Relaxed structures from a DFT study of an adlayer of (CH3)3CN on Mo(110)

They can include metastable forms and reference structures, such as a clean host or a free molecule. Learned potentials proposed many of the starting structures, and made any amorphous part.

A slab (Mo100), relaxed in rev-vdW-DF2 with the first 50 atoms held:
100
Lattice="13.6343 0 0 -4.5448 12.8545 0 0 0 25" pbc="T T F"
Mo 0 0 6
Mo 2.727 0 6
Mo 5.454 0 6
Mo 8.181 0 6
Mo 10.907 0 6
Mo -0.909 2.571 6
Mo 1.818 2.571 6
Mo 4.545 2.571 6
Mo 7.272 2.571 6
Mo 9.998 2.571 6
Mo -1.818 5.142 6
Mo 0.909 5.142 6
Mo 3.636 5.142 6
Mo 6.363 5.142 6
Mo 9.089 5.142 6
Mo -2.727 7.713 6
Mo 0 7.713 6
Mo 2.727 7.713 6
Mo 5.454 7.713 6
Mo 8.181 7.713 6
Mo -3.636 10.284 6
Mo -0.909 10.284 6
Mo 1.818 10.284 6
Mo 4.545 10.284 6
Mo 7.272 10.284 6
Mo 0.909 1.286 8.226
Mo 3.636 1.286 8.226
Mo 6.363 1.286 8.226
Mo 9.089 1.286 8.226
Mo 11.816 1.286 8.226
Mo 0 3.856 8.226
Mo 2.727 3.856 8.226
Mo 5.454 3.856 8.226
Mo 8.181 3.856 8.226
Mo 10.907 3.856 8.226
Mo -0.909 6.427 8.226
Mo 1.818 6.427 8.226
Mo 4.545 6.427 8.226
Mo 7.272 6.427 8.226
Mo 9.999 6.427 8.226
Mo -1.818 8.998 8.226
Mo 0.909 8.998 8.226
Mo 3.636 8.998 8.226
Mo 6.363 8.998 8.226
Mo 9.089 8.998 8.226
Mo -2.727 11.569 8.226
Mo 0 11.569 8.226
Mo 2.727 11.569 8.226
Mo 5.454 11.569 8.226
Mo 8.181 11.569 8.226
Mo 0 0 10.458
Mo 2.728 0 10.457
Mo 5.454 0 10.457
Mo 8.181 0 10.457
Mo 10.908 0 10.457
Mo -0.908 2.57 10.457
Mo 1.819 2.571 10.457
Mo 4.545 2.571 10.457
Mo 7.272 2.57 10.457
Mo 9.998 2.571 10.457
Mo -1.818 5.141 10.457
Mo 0.909 5.142 10.458
Mo 3.636 5.141 10.457
Mo 6.363 5.141 10.457
Mo 9.09 5.141 10.458
Mo -2.727 7.713 10.457
Mo 0.001 7.713 10.458
Mo 2.728 7.712 10.457
Mo 5.454 7.712 10.458
Mo 8.181 7.712 10.458
Mo -3.636 10.284 10.458
Mo -0.908 10.283 10.458
Mo 1.818 10.284 10.457
Mo 4.545 10.284 10.457
Mo 7.272 10.283 10.458
Mo 0.91 1.286 12.593
Mo 3.636 1.285 12.593
Mo 6.363 1.285 12.593
Mo 9.091 1.285 12.592
Mo 11.818 1.285 12.593
Mo 0.001 3.855 12.593
Mo 2.728 3.856 12.593
Mo 5.455 3.856 12.593
Mo 8.181 3.856 12.594
Mo 10.909 3.856 12.593
Mo -0.908 6.427 12.593
Mo 1.819 6.427 12.593
Mo 4.545 6.426 12.593
Mo 7.272 6.426 12.592
Mo 10 6.428 12.594
Mo -1.818 8.996 12.594
Mo 0.91 8.997 12.593
Mo 3.637 8.997 12.593
Mo 6.363 8.998 12.593
Mo 9.09 8.998 12.593
Mo -2.726 11.569 12.592
Mo 0.001 11.568 12.594
Mo 2.728 11.568 12.592
Mo 5.454 11.569 12.593
Mo 8.181 11.569 12.593
